Relaxed structures from a DFT study of PO adsorbed on Ru(0001)

They can include metastable forms and reference structures, such as a clean host or a free molecule. Learned potentials proposed many of the starting structures, and made any amorphous part.

A slab (OPRu64), relaxed in rev-vdW-DF2 with the first 32 atoms held:
66
Lattice="10.8425 0 0 -5.4212 9.3898 0 0 0 22.5" pbc="T T F"
Ru 0 1.565 6
Ru 2.711 1.565 6
Ru 5.421 1.565 6
Ru 8.132 1.565 6
Ru -1.355 3.912 6
Ru 1.355 3.912 6
Ru 4.066 3.912 6
Ru 6.777 3.912 6
Ru -2.711 6.26 6
Ru 0 6.26 6
Ru 2.711 6.26 6
Ru 5.421 6.26 6
Ru -4.066 8.607 6
Ru -1.355 8.607 6
Ru 1.355 8.607 6
Ru 4.066 8.607 6
Ru 1.355 0.783 8.138
Ru 4.066 0.783 8.138
Ru 6.777 0.783 8.138
Ru 9.487 0.783 8.138
Ru 0 3.13 8.138
Ru 2.711 3.13 8.138
Ru 5.421 3.13 8.138
Ru 8.132 3.13 8.138
Ru -1.355 5.477 8.138
Ru 1.355 5.477 8.138
Ru 4.066 5.477 8.138
Ru 6.777 5.477 8.138
Ru -2.711 7.825 8.138
Ru 0 7.825 8.138
Ru 2.711 7.825 8.138
Ru 5.421 7.825 8.138
Ru 0.007 1.561 10.266
Ru 2.718 1.552 10.275
Ru 5.428 1.558 10.268
Ru 8.138 1.56 10.269
Ru -1.348 3.91 10.269
Ru 1.364 3.909 10.263
Ru 4.065 3.907 10.265
Ru 6.781 3.91 10.267
Ru -2.702 6.258 10.268
Ru 0.009 6.258 10.262
Ru 2.716 6.256 10.278
Ru 5.425 6.263 10.265
Ru -4.051 8.607 10.275
Ru -1.359 8.609 10.276
Ru 1.361 8.601 10.262
Ru 4.074 8.601 10.264
Ru 1.353 0.784 12.332
Ru 4.077 0.787 12.334
Ru 6.78 0.776 12.332
Ru 9.488 0.779 12.331
Ru 0.004 3.131 12.331
Ru 2.712 3.098 12.331
Ru 5.421 3.134 12.33
Ru 8.132 3.13 12.327
Ru -1.347 5.477 12.332
Ru 6.773 5.475 12.33
Ru -2.709 7.813 12.334
Ru -0.021 7.837 12.33
Ru 5.45 7.84 12.331
Ru 1.291 5.436 12.396
Ru 4.136 5.437 12.392
Ru 2.713 7.901 12.397
P 2.714 6.256 14.028
O 2.716 6.256 15.517

A slab (OPRu64), relaxed in rev-vdW-DF2 with the first 32 atoms held:
66
Lattice="10.8425 0 0 -5.4212 9.3898 0 0 0 22.5" pbc="T T F"
Ru 0 1.565 6
Ru 2.711 1.565 6
Ru 5.421 1.565 6
Ru 8.132 1.565 6
Ru -1.355 3.912 6
Ru 1.355 3.912 6
Ru 4.066 3.912 6
Ru 6.777 3.912 6
Ru -2.711 6.26 6
Ru 0 6.26 6
Ru 2.711 6.26 6
Ru 5.421 6.26 6
Ru -4.066 8.607 6
Ru -1.355 8.607 6
Ru 1.355 8.607 6
Ru 4.066 8.607 6
Ru 1.355 0.783 8.138
Ru 4.066 0.783 8.138
Ru 6.777 0.783 8.138
Ru 9.487 0.783 8.138
Ru 0 3.13 8.138
Ru 2.711 3.13 8.138
Ru 5.421 3.13 8.138
Ru 8.132 3.13 8.138
Ru -1.355 5.477 8.138
Ru 1.355 5.477 8.138
Ru 4.066 5.477 8.138
Ru 6.777 5.477 8.138
Ru -2.711 7.825 8.138
Ru 0 7.825 8.138
Ru 2.711 7.825 8.138
Ru 5.421 7.825 8.138
Ru 1.369 3.916 10.241
Ru 6.773 3.914 10.238
Ru 4.07 8.594 10.241
Ru 0.002 1.564 10.27
Ru 2.718 1.565 10.269
Ru 5.427 1.564 10.27
Ru 8.14 1.562 10.272
Ru -1.349 3.907 10.271
Ru 4.074 3.908 10.275
Ru -2.707 6.255 10.27
Ru 0.009 6.254 10.269
Ru 2.717 6.256 10.272
Ru 5.429 6.255 10.275
Ru -4.062 8.601 10.269
Ru -1.35 8.604 10.267
Ru 1.365 8.603 10.269
Ru 1.376 0.771 12.334
Ru 4.066 0.784 12.33
Ru 6.76 0.769 12.336
Ru 2.712 3.122 12.327
Ru 5.422 3.121 12.328
Ru -1.352 5.499 12.336
Ru 1.356 5.481 12.329
Ru 4.068 5.476 12.331
Ru 6.785 5.481 12.328
Ru -2.712 7.824 12.329
Ru 0.001 7.824 12.328
Ru 2.708 7.823 12.329
Ru 5.429 7.827 12.327
Ru 9.494 0.747 12.396
Ru 0.035 3.142 12.395
Ru 8.102 3.148 12.39
P 9.482 2.351 14.085
O -1.359 2.357 15.572

A slab (OPRu64), relaxed in rev-vdW-DF2 with the first 32 atoms held:
66
Lattice="10.8425 0 0 -5.4212 9.3898 0 0 0 22.5" pbc="T T F"
Ru 0 1.565 6
Ru 2.711 1.565 6
Ru 5.421 1.565 6
Ru 8.132 1.565 6
Ru -1.355 3.912 6
Ru 1.355 3.912 6
Ru 4.066 3.912 6
Ru 6.777 3.912 6
Ru -2.711 6.26 6
Ru 0 6.26 6
Ru 2.711 6.26 6
Ru 5.421 6.26 6
Ru -4.066 8.607 6
Ru -1.355 8.607 6
Ru 1.355 8.607 6
Ru 4.066 8.607 6
Ru 1.355 0.783 8.138
Ru 4.066 0.783 8.138
Ru 6.777 0.783 8.138
Ru 9.487 0.783 8.138
Ru 0 3.13 8.138
Ru 2.711 3.13 8.138
Ru 5.421 3.13 8.138
Ru 8.132 3.13 8.138
Ru -1.355 5.477 8.138
Ru 1.355 5.477 8.138
Ru 4.066 5.477 8.138
Ru 6.777 5.477 8.138
Ru -2.711 7.825 8.138
Ru 0 7.825 8.138
Ru 2.711 7.825 8.138
Ru 5.421 7.825 8.138
Ru 0.009 1.558 10.267
Ru 2.723 1.557 10.261
Ru 5.434 1.565 10.278
Ru 8.136 1.562 10.276
Ru -1.351 3.906 10.267
Ru 1.361 3.907 10.266
Ru 4.068 3.911 10.272
Ru 6.783 3.907 10.276
Ru -2.708 6.261 10.267
Ru 0.005 6.255 10.266
Ru 2.715 6.255 10.267
Ru 5.424 6.257 10.275
Ru -4.054 8.606 10.261
Ru -1.349 8.612 10.26
Ru 1.362 8.601 10.273
Ru 4.072 8.602 10.275
Ru 4.103 0.799 12.329
Ru 6.78 0.772 12.33
Ru 9.459 0.794 12.328
Ru 0.001 3.129 12.329
Ru 2.708 3.125 12.333
Ru 5.419 3.134 12.33
Ru 8.141 3.133 12.332
Ru 6.775 5.436 12.329
Ru -1.352 5.475 12.329
Ru 1.353 5.473 12.329
Ru 4.056 5.452 12.329
Ru -0.004 7.821 12.331
Ru 2.689 7.824 12.328
Ru 1.349 0.887 12.402
Ru -2.626 7.763 12.395
Ru 5.354 7.782 12.371
P -3.925 8.681 14.049
O 5.601 7.924 14.497
